Relaxed surfaces of CrPO4 (Cmcm)

Miller indices refer to the conventional cell with roughly a = 5.2 Å, b = 7.8 Å, c = 6.1 Å. A slab's termination, or an adsorbate's site, needn't be the most stable one. Unless it was free, the lattice is the bulk crystal's, which may come from another functional.

A (112) slab (10 Cr, 40 O and 10 P atoms), relaxed in r2SCAN+U:
60
Lattice="4.6789 0 0 -1.0652 10.5891 0 0 0 27.6214" pbc="T T F"
O 3.611 8.707 7.436
O 1.86 10.562 8.029
O 3.367 2.899 8.233
P 3.195 9.883 8.343
O -0.465 5.34 8.365
O 0.526 0.448 8.607
Cr 2.056 1.565 8.744
Cr 3.585 7.174 8.901
P 4.089 3.972 9.069
O 0.85 3.361 9.401
O 1.941 6.496 9.565
O 3.006 8.963 9.637
O 3.361 4.206 10.39
O 2.367 1.572 10.701
O -0.174 7.134 10.674
P 1.323 6.712 10.946
O 0.485 9.819 10.935
Cr 1.784 3.505 11.184
Cr 3.596 8.801 11.446
P 2.258 0.326 11.68
O 1.296 5.392 11.785
O 1.982 7.768 11.788
O 2.668 10.48 12.028
O 0.194 2.799 12.051
O 1.586 0.742 12.96
O 2.726 3.637 13.046
P 4.203 3.181 13.339
O -0.506 8.701 13.369
O 3.403 6.33 13.482
Cr 0 0 13.811
Cr 1.807 5.295 13.811
O 0.211 4.259 14.14
O 4.119 1.888 14.252
P -0.589 7.408 14.282
O 0.887 6.952 14.576
O 2.028 9.847 14.661
O 0.945 0.109 15.593
O 3.42 7.79 15.571
O 1.631 2.821 15.834
O 2.318 5.197 15.836
P 1.356 10.263 15.941
Cr 0.017 1.788 16.175
Cr 1.83 7.084 16.437
O 3.129 0.77 16.687
P 2.291 3.877 16.675
O 3.788 3.455 16.948
O 1.246 9.017 16.921
O 0.253 6.383 17.231
O 0.607 1.626 17.984
O 1.673 4.093 18.057
O 2.764 7.229 18.22
P -0.475 6.617 18.553
Cr 0.029 3.415 18.72
Cr 1.558 9.024 18.877
O 3.088 10.141 19.014
P 0.418 0.706 19.278
O 4.078 5.249 19.257
O 0.247 7.691 19.388
O 1.754 0.027 19.593
O 0.002 1.882 20.185

A (010) slab (12 Cr, 48 O and 12 P atoms), relaxed in r2SCAN+U:
72
Lattice="6.1334 0 0 0 10.3684 0 0 0 25.9658" pbc="T T F"
O 4.788 1.42 7.224
O 4.228 6.601 7.225
O 4.533 3.914 7.381
O 4.472 9.096 7.385
P 4.71 2.633 8.152
P 4.296 7.814 8.155
Cr 4.08 0.218 8.482
Cr 4.933 5.399 8.483
O 0.711 5.148 8.633
O 2.172 10.327 8.638
O 3.506 2.188 9.082
O 5.89 2.769 9.114
O 5.5 7.372 9.087
O 3.112 7.94 9.113
O 3.15 5.156 9.311
O 5.863 10.343 9.307
P 1.718 5.152 9.746
P 1.16 10.336 9.747
O 1.426 1.226 10.692
O 1.541 3.869 10.678
O 1.45 6.408 10.694
O 1.333 9.053 10.68
Cr 3.016 2.51 10.969
Cr 6.093 2.578 10.996
Cr 5.994 7.693 10.971
Cr 2.915 7.762 10.997
O 4.533 1.221 11.302
O 4.531 3.871 11.273
O 4.476 6.406 11.306
O 4.478 9.055 11.27
P 4.495 5.13 12.236
P 4.514 10.314 12.234
O 0.175 2.521 12.917
O 2.705 2.544 12.88
O 0.17 7.728 12.883
O 2.7 7.706 12.919
O 5.769 5.134 13.032
O 3.24 10.318 13.03
O 3.239 5.116 13.063
O 5.769 10.301 13.061
P 1.45 2.539 13.71
P 1.426 7.723 13.712
O 1.432 3.813 14.642
O 1.443 8.998 14.644
O 1.487 1.281 14.674
O 1.388 6.466 14.678
Cr 2.928 5.105 14.976
Cr 5.981 5.169 14.952
Cr 6.081 10.291 14.974
Cr 3.027 10.354 14.951
O 4.605 1.278 15.265
O 4.513 3.818 15.251
O 4.404 6.462 15.265
O 4.497 9.004 15.252
P 4.783 2.561 16.197
P 4.229 7.746 16.197
O 0.083 2.565 16.628
O 2.796 7.753 16.631
O 2.827 0.172 16.834
O 0.042 5.343 16.838
O 2.433 4.786 16.861
O 0.439 9.971 16.862
O 3.775 2.556 17.311
O 5.239 7.737 17.308
Cr 1.866 2.811 17.461
Cr 1.014 7.998 17.46
P 1.644 0.044 17.793
P 1.228 5.225 17.792
O 1.467 1.326 18.563
O 1.403 6.509 18.559
O 1.164 4.012 18.724
O 1.718 9.198 18.721

A (111) slab (12 Cr, 48 O and 12 P atoms), relaxed in r2SCAN+U:
72
Lattice="7.7143 0 0 -2.1918 9.0975 0 0 0 24.8689" pbc="T T F"
O 3.377 8.061 7.061
O 4.856 3.349 7.19
O 7.223 1.48 8.034
Cr 4.914 8.681 8.036
O 2.512 3.817 8.092
O 5.459 6.783 8.089
O 1.175 8.439 8.183
P 2.569 7.907 8.344
P 4 3.456 8.366
O -0.189 3.824 8.841
O 2.651 6.471 8.947
Cr 1.308 4.969 8.972
O 3.937 1.95 9.077
Cr 2.451 0.706 9.182
P -0.11 2.362 9.219
O -1.231 8.551 9.243
O 0.005 6.359 9.34
P -1.343 6.963 9.293
O 3.441 8.791 9.346
O 4.5 4.356 9.521
O 1.291 2.075 9.744
O 6.657 2.083 10.471
Cr 4.9 1.205 10.601
Cr 3.746 5.703 10.588
O 5.553 6.646 10.593
O 1.986 4.741 10.816
O 3.152 0.174 10.899
O 2.991 7.228 11.574
O 4.121 2.603 11.668
O -0.311 4.965 11.734
O 0.825 0.434 11.78
P 1.1 4.611 12.119
P 2.217 0.045 12.184
O 5.799 0.448 12.283
O 4.655 4.964 12.29
Cr -0.379 1.788 12.407
Cr 6.198 6.285 12.462
O 1.164 3.109 12.579
O 0.021 7.625 12.586
P 4.72 3.463 12.75
P 3.602 8.028 12.685
O 6.13 3.108 13.135
O 4.995 7.64 13.089
O 1.699 5.471 13.2
O 2.829 0.845 13.295
O 2.667 7.899 13.97
O 3.833 3.333 14.053
O 0.266 1.427 14.276
Cr 2.073 2.37 14.281
Cr 0.919 6.868 14.268
O -0.838 5.99 14.398
O 4.528 5.998 15.124
O 1.319 3.718 15.348
O 5.814 1.714 15.528
O 0.186 8.38 15.523
P 7.163 1.11 15.576
O 4.858 8.619 15.626
P 5.929 5.712 15.65
Cr 3.369 7.367 15.687
O 1.882 6.123 15.792
O 3.168 1.603 15.922
Cr 4.511 3.105 15.897
O 6.008 4.249 16.027
P 3.25 0.166 16.525
P 1.819 4.617 16.503
O 2.452 8.732 16.686
O 0.36 1.29 16.78
O 3.308 4.256 16.777
O -1.404 6.593 16.834
Cr -1.287 8.49 16.833
O 0.963 4.724 17.679
O 2.442 0.012 17.808

A (011) slab (10 Cr, 40 O and 10 P atoms), relaxed in r2SCAN+U:
60
Lattice="5.1842 0 0 0 9.9152 0 0 0 26.0353" pbc="T T F"
O 0 4.638 6.992
O 1.259 1.943 7.213
O 3.926 1.943 7.213
O 0 9.668 7.278
P 0 1.263 7.738
Cr 2.592 2.903 8.167
P 0 4.881 8.438
Cr 0 8.173 8.363
O 0 6.359 8.873
O 1.293 4.232 9.14
O 3.891 4.232 9.14
O 0 1.289 9.271
O 2.592 1.669 9.603
O 2.592 6.672 9.561
O 1.329 8.821 9.594
O 3.855 8.821 9.594
P 2.592 8.047 10.151
Cr 2.592 4.954 10.494
Cr 0 0.045 10.674
P 2.592 1.886 11.092
O 2.592 3.32 11.53
O 2.592 8.196 11.638
O 1.333 1.149 11.699
O 3.851 1.149 11.699
O 1.275 5.729 11.913
O 3.909 5.729 11.913
O 0 3.561 12.017
O 0 8.575 12.044
P 0 4.994 12.487
Cr 0 1.897 13.018
Cr 2.592 6.855 13.018
P 0 8.715 13.548
O 0 0.233 14.019
O 0 5.135 13.991
O 1.275 7.98 14.122
O 3.909 7.98 14.122
O 1.333 2.645 14.337
O 3.851 2.645 14.337
O 2.592 5.514 14.397
O 2.592 0.475 14.505
P 2.592 1.908 14.944
Cr 0 3.749 15.362
Cr 2.592 8.755 15.542
P 2.592 5.662 15.884
O 2.592 2.125 16.432
O 1.329 4.888 16.441
O 3.855 4.888 16.441
O 2.592 7.038 16.475
O 0 2.505 16.764
O 1.293 9.477 16.895
O 3.891 9.477 16.895
O 0 7.35 17.162
P 0 8.828 17.597
Cr 0 5.537 17.672
Cr 2.592 0.891 17.869
P 0 2.531 18.297
O 1.259 1.851 18.822
O 3.926 1.851 18.822
O 0 4.041 18.757
O 0 9.072 19.043
